Relaxed point defects in KNaNb2Te4 (Pnnm)

Each is one defect in a periodic cell, named by the atoms that it adds and removes. Nearby atoms may have rearranged, and its site needn't be the most stable one. Unless it was free, the lattice is the bulk crystal's, which may come from another functional.

Te in place of one Nb atom (K8Na8Nb15Te33, charge -3), loosely relaxed in r2SCAN+rVV10:
64
Lattice="-6.6308 0 7.6324 -6.6308 0 -7.6324 0 -16.8345 0" pbc="T T T"
Te -7.063 -12.672 -6.778
Te -5.486 -2.466 -5.757
Te -5.556 -5.982 -5.747
Te -8.107 -14.937 -5.42
Te -7.887 -10.287 -5.368
Te -4.493 -14.302 -4.024
Te -4.566 -10.966 -3.99
Nb -6.939 -12.636 -3.905
Te -8.813 -5.952 -3.851
Nb -6.626 -4.191 -3.831
Te -8.861 -2.434 -3.816
Na -6.558 -8.242 -3.705
K -6.451 -0.099 -3.715
Nb -3.303 -12.61 -2.099
Na -9.86 -16.655 -1.983
Na -3.295 -16.595 -2.004
K -9.885 -8.497 -2.004
K -3.4 -8.51 -1.96
Te -7.631 -14.446 -1.88
Nb -9.664 -12.598 -1.915
Te -7.536 -10.8 -1.854
Te -5.529 -5.961 -1.898
Nb -9.946 -4.238 -1.926
Nb -3.269 -4.246 -1.906
Te -5.43 -2.509 -1.898
Na -6.63 -8.348 -0.056
K -6.529 -0.048 -0.055
K -13.196 -16.702 -0.043
Te -10.821 -14.409 -0.036
Te -4.332 -14.314 -0.006
Te -4.372 -10.993 -0.003
Te -10.94 -10.925 -0.028
Te -8.814 -5.973 -0.026
Te -2.162 -6 -0.004
Nb -6.656 -4.183 -0.009
Te -8.876 -2.433 -0.027
Te -2.205 -2.421 -0.038
Nb -6.724 -12.655 0.139
Na -9.944 -16.786 1.827
Te -7.582 -10.6 1.808
Na -3.481 -0.187 1.824
Te -7.722 -14.621 1.85
Nb -9.543 -12.586 1.859
K -9.99 -8.438 1.895
K -3.629 -8.365 1.869
Te -5.6 -5.916 1.92
Nb -9.941 -4.232 1.89
Nb -3.303 -4.215 1.875
Te -5.508 -2.476 1.919
Nb -3.055 -12.603 2.05
Nb -6.884 -12.626 3.543
Te -8.809 -5.975 3.807
Nb -6.655 -4.182 3.849
Te -8.883 -2.428 3.809
Te -4.484 -14.27 3.877
Te -4.533 -10.984 3.873
Na -6.69 -8.439 3.866
K -6.581 -0.018 3.874
Te -7.819 -14.393 5.605
Te -7.751 -10.781 5.572
Te -5.55 -6.005 5.723
Te -5.469 -2.462 5.737
Na -6.595 -8.746 7.587
Nb -6.635 -4.204 7.615

Te in place of one Nb atom (K8Na8Nb15Te33, charge -2, atomic moments summing to 0.9 μB), loosely relaxed in r2SCAN+rVV10:
64
Lattice="-6.6308 0 7.6324 -6.6308 0 -7.6324 0 -16.8345 0" pbc="T T T"
Te -7.078 -12.682 -6.839
Te -5.561 -5.971 -5.742
Te -5.489 -2.46 -5.749
Te -8.104 -14.895 -5.4
Te -7.893 -10.315 -5.352
Te -4.466 -14.311 -4.011
Nb -6.908 -12.645 -3.982
Te -4.549 -10.959 -3.989
Te -8.815 -5.949 -3.843
Nb -6.629 -4.187 -3.826
Te -8.867 -2.43 -3.816
Na -6.575 -8.245 -3.724
K -6.464 -0.085 -3.696
Nb -3.253 -12.605 -2.114
Na -9.848 -16.665 -1.972
Na -3.272 -16.657 -2.016
K -9.872 -8.499 -1.985
K -3.381 -8.492 -1.972
Te -7.612 -14.386 -1.857
Nb -9.712 -12.603 -1.907
Te -5.537 -5.968 -1.898
Nb -3.274 -4.251 -1.908
Nb -9.946 -4.233 -1.923
Te -5.431 -2.506 -1.899
Te -7.534 -10.848 -1.837
Na -6.627 -8.364 -0.059
K -6.532 -0.04 -0.054
K -13.214 -16.714 -0.032
Te -10.837 -14.434 -0.027
Te -4.326 -14.315 -0.014
Te -4.375 -10.99 -0.011
Te -10.98 -10.926 -0.022
Te -8.815 -5.965 -0.026
Te -2.157 -5.999 -0.005
Nb -6.656 -4.182 -0.012
Te -8.875 -2.429 -0.027
Te -2.218 -2.424 -0.035
Nb -6.718 -12.653 0.243
Na -9.956 -16.815 1.829
Nb -9.548 -12.588 1.837
Te -7.612 -10.573 1.83
Na -3.486 -0.166 1.835
Te -7.745 -14.643 1.873
K -10.009 -8.419 1.878
K -3.616 -8.364 1.876
Te -5.597 -5.917 1.916
Nb -9.946 -4.228 1.887
Nb -3.304 -4.219 1.879
Te -5.505 -2.48 1.914
Nb -3.092 -12.598 2.041
Nb -6.844 -12.626 3.512
Te -8.806 -5.967 3.798
Nb -6.648 -4.179 3.85
Te -8.886 -2.433 3.81
Te -4.481 -14.286 3.879
Te -4.524 -10.965 3.872
Na -6.676 -8.407 3.863
K -6.568 -0.044 3.864
Te -7.725 -10.776 5.545
Te -7.798 -14.419 5.567
Te -5.548 -6.004 5.73
Te -5.467 -2.46 5.744
Na -6.625 -8.716 7.591
Nb -6.635 -4.196 7.619

One K vacancy (K15Na16Nb32Te64, charge -1), relaxed in r2SCAN+rVV10:
127
Lattice="0 0 15.2649 -13.2615 0 7.6324 0 -16.8345 0" pbc="T T T"
Na 0 -8.418 0.002
Te -1.138 -14.381 1.856
Nb -3.32 -12.605 1.913
Te -1.087 -10.848 1.915
K -3.33 -8.417 1.919
Nb -3.29 -4.231 1.893
K 0.001 -0.002 3.689
Te -4.388 -14.403 3.812
Nb -0.028 -12.659 3.806
Te -4.479 -10.892 3.825
Na -6.631 -8.42 3.818
Na -0.001 -8.418 3.82
Te -2.148 -5.951 3.815
Nb -6.61 -4.173 3.815
Te -2.231 -2.45 3.815
K -6.631 -0.001 3.817
Te -7.804 -14.387 5.731
Te -1.155 -14.392 5.712
Nb -9.974 -12.611 5.742
Nb -3.328 -12.614 5.73
Te -7.711 -10.878 5.732
Te -1.082 -10.873 5.726
K -9.932 -8.42 5.717
K -3.314 -8.421 5.726
Te -5.549 -5.972 5.721
Nb -3.297 -4.237 5.726
Te -5.464 -2.459 5.727
Na -3.306 -0.007 5.712
Na -10.056 -0.006 5.802
Te -11.088 -14.41 7.638
Te -4.392 -14.409 7.634
Nb -6.646 -12.67 7.638
Nb -0.016 -12.665 7.636
Te -11.101 -10.867 7.633
Te -4.479 -10.893 7.634
Na -6.63 -8.422 7.632
Na 0.001 -8.418 7.634
Te -8.783 -5.954 7.633
Te -2.146 -5.956 7.633
Nb -13.246 -4.212 7.631
Nb -6.609 -4.184 7.632
Te -8.868 -2.453 7.633
Te -2.237 -2.442 7.633
K -6.643 -0.008 7.634
K 0 -0.001 7.632
Na -10.055 -16.828 9.48
Te -7.809 -14.388 9.537
Nb -9.973 -12.606 9.531
Nb -3.328 -12.614 9.542
Te -7.709 -10.875 9.537
Te -1.083 -10.873 9.541
K -3.313 -8.42 9.54
Te -12.175 -5.988 9.547
Te -5.549 -5.973 9.545
Nb -9.939 -4.234 9.543
Nb -3.297 -4.238 9.538
Te -12.121 -2.456 9.488
Te -5.463 -2.459 9.54
Te -1.155 -14.392 9.554
K -9.932 -8.419 9.551
Na -3.305 -0.007 9.554
Te -11.032 -14.387 11.447
Te -11.115 -10.885 11.447
Te -4.481 -10.89 11.44
Na 0.001 -8.419 11.445
Nb -13.233 -4.177 11.433
Nb -6.611 -4.174 11.447
Te -8.874 -2.434 11.446
K -6.631 -0.002 11.449
Te -4.388 -14.403 11.455
Nb -6.65 -12.665 11.451
Nb -0.03 -12.659 11.466
Na -6.631 -8.418 11.451
Te -2.145 -5.951 11.454
Te -8.783 -5.947 11.459
Te -2.23 -2.45 11.451
K -0.001 -0.001 11.578
Na -9.956 -16.83 13.345
K -3.331 -8.418 13.349
Te -12.105 -2.446 13.345
Te -7.799 -14.379 13.359
Te -1.141 -14.381 13.41
Nb -9.965 -12.601 13.362
Nb -3.321 -12.602 13.355
Te -7.714 -10.865 13.352
Te -1.086 -10.847 13.352
K -9.949 -8.416 13.36
Te -12.179 -5.964 13.357
Te -5.553 -5.961 13.364
Nb -9.933 -4.224 13.359
Nb -3.289 -4.229 13.369
Te -5.456 -2.449 13.362
Na -3.207 -0.007 13.423
K -6.619 -16.829 15.266
Te -11.024 -14.396 15.266
Te -4.392 -14.385 15.264
Nb -6.652 -12.653 15.266
Nb -0.017 -12.624 15.268
Te -11.116 -10.882 15.265
Te -4.477 -10.883 15.266
Na -6.632 -8.416 15.263
Te -2.161 -5.97 15.265
Te -8.781 -5.945 15.268
Nb -13.245 -4.172 15.263
Nb -6.616 -4.167 15.264
Te -8.869 -2.428 15.267
Te -2.176 -2.428 15.266
Na -3.199 -0.015 17.103
Na -9.956 -16.83 17.188
Te -7.798 -14.378 17.171
Nb -9.965 -12.601 17.174
Te -7.713 -10.866 17.177
K -9.949 -8.417 17.174
Te -12.179 -5.963 17.174
Te -5.555 -5.962 17.167
Nb -9.933 -4.223 17.171
Te -12.106 -2.445 17.186
Te -5.455 -2.449 17.17
Te -11.034 -14.388 19.084
Nb -6.65 -12.663 19.083
Te -11.114 -10.887 19.086
Te -8.781 -5.947 19.074
Nb -13.232 -4.176 19.095
Te -8.872 -2.434 19.088
Te -12.177 -5.989 20.985
Nb -9.941 -4.234 20.985
Te -12.12 -2.455 21.045

One Na vacancy (K16Na15Nb32Te64, charge -1), relaxed in r2SCAN+rVV10:
127
Lattice="0 0 15.2649 -13.2615 0 7.6324 0 -16.8345 0" pbc="T T T"
K 0.001 -0.001 0.001
K -3.205 -8.418 1.846
Te -1.165 -14.406 1.92
Nb -3.323 -12.616 1.915
Te -1.063 -10.901 1.899
Nb -3.299 -4.215 1.903
Na -3.314 -0.001 1.912
Na 0.001 -8.41 3.708
Te -4.398 -14.391 3.825
Nb -0.02 -12.675 3.821
Te -4.468 -10.87 3.8
Na -6.628 -8.418 3.816
Te -2.148 -5.94 3.811
Nb -6.614 -4.19 3.812
Te -2.24 -2.434 3.826
K -6.63 -0.001 3.816
K 0.001 -0.001 3.842
Na -3.32 -16.832 5.733
Te -7.782 -14.376 5.727
Te -1.172 -14.375 5.734
Nb -3.335 -12.591 5.726
Te -7.731 -10.851 5.725
Te -1.075 -10.859 5.712
K -3.308 -8.412 5.709
Te -5.55 -5.975 5.727
Nb -9.936 -4.22 5.719
Nb -3.3 -4.232 5.727
Te -5.472 -2.463 5.722
Na -9.945 -0.001 5.723
K -10.054 -8.418 5.787
Te -11.015 -14.422 7.633
Te -4.4 -14.377 7.634
Nb -0.021 -12.65 7.636
Nb -6.652 -12.642 7.635
Te -11.126 -10.924 7.632
Te -4.481 -10.866 7.633
Na -6.648 -8.412 7.633
Te -2.151 -5.957 7.634
Te -8.793 -5.944 7.634
Nb -6.612 -4.181 7.631
Nb -13.243 -4.14 7.631
Te -8.862 -2.437 7.633
Te -2.23 -2.444 7.634
K -6.624 0 7.634
K 0 -0.001 7.633
Na -3.32 -16.832 9.533
Te -7.783 -14.374 9.54
Te -1.172 -14.375 9.533
Nb -9.961 -12.62 9.54
Nb -3.335 -12.591 9.546
Te -7.731 -10.851 9.54
K -10.056 -8.418 9.478
Te -5.55 -5.975 9.539
Te -12.197 -5.935 9.53
Nb -9.936 -4.22 9.543
Nb -3.299 -4.233 9.536
Te -5.471 -2.464 9.545
Na -9.947 -0.001 9.544
Te -1.076 -10.86 9.555
K -3.307 -8.412 9.557
Te -12.095 -2.431 9.552
Te -4.399 -14.391 11.443
Nb -6.646 -12.646 11.448
Te -11.113 -10.896 11.443
Na -6.63 -8.418 11.449
Te -8.792 -5.966 11.433
Nb -13.239 -4.161 11.449
Te -2.239 -2.434 11.44
K -6.63 -0.001 11.45
Te -11.02 -14.402 11.459
Nb -0.02 -12.676 11.45
Te -4.468 -10.87 11.466
Te -2.146 -5.941 11.456
Nb -6.614 -4.19 11.45
Te -8.861 -2.445 11.457
Na 0.001 -8.433 11.565
Te -1.165 -14.406 13.347
K -9.952 -8.424 13.342
Te -12.184 -5.977 13.344
Te -7.788 -14.372 13.354
Nb -9.96 -12.603 13.364
Nb -3.323 -12.617 13.356
Te -7.71 -10.861 13.36
Te -1.064 -10.902 13.37
K -3.205 -8.418 13.421
Te -5.529 -5.985 13.358
Nb -9.924 -4.245 13.353
Nb -3.298 -4.216 13.359
Te -12.087 -2.461 13.366
Te -5.477 -2.462 13.359
Na -9.94 -0.004 13.366
Na -3.314 -0.001 13.354
Te -11.03 -14.393 15.266
Te -4.398 -14.399 15.266
Nb -6.647 -12.655 15.268
Nb -0.016 -12.696 15.269
Te -11.109 -10.879 15.265
Te -4.467 -10.892 15.265
Na -13.26 -8.418 15.267
Na -6.612 -8.424 15.265
Te -8.778 -5.971 15.265
Te -2.133 -5.912 15.267
Nb -13.239 -4.185 15.263
Nb -6.608 -4.194 15.263
Te -8.859 -2.46 15.265
Te -2.245 -2.413 15.265
K -6.635 -0.001 15.265
Te -7.788 -14.373 17.177
Nb -9.96 -12.604 17.172
Te -7.71 -10.861 17.171
K -9.952 -8.424 17.19
Te -12.184 -5.976 17.187
Te -5.529 -5.985 17.173
Nb -9.924 -4.245 17.173
Te -12.087 -2.461 17.164
Te -5.478 -2.461 17.172
Na -9.94 -0.004 17.164
Te -11.019 -14.403 19.072
Nb -6.646 -12.646 19.087
Te -11.112 -10.897 19.087
Te -8.791 -5.966 19.099
Nb -13.239 -4.161 19.078
Te -8.862 -2.445 19.074
K -13.26 -0.001 19.057
Nb -9.961 -12.621 20.995
Te -12.197 -5.936 21.001
Te -12.094 -2.431 20.979
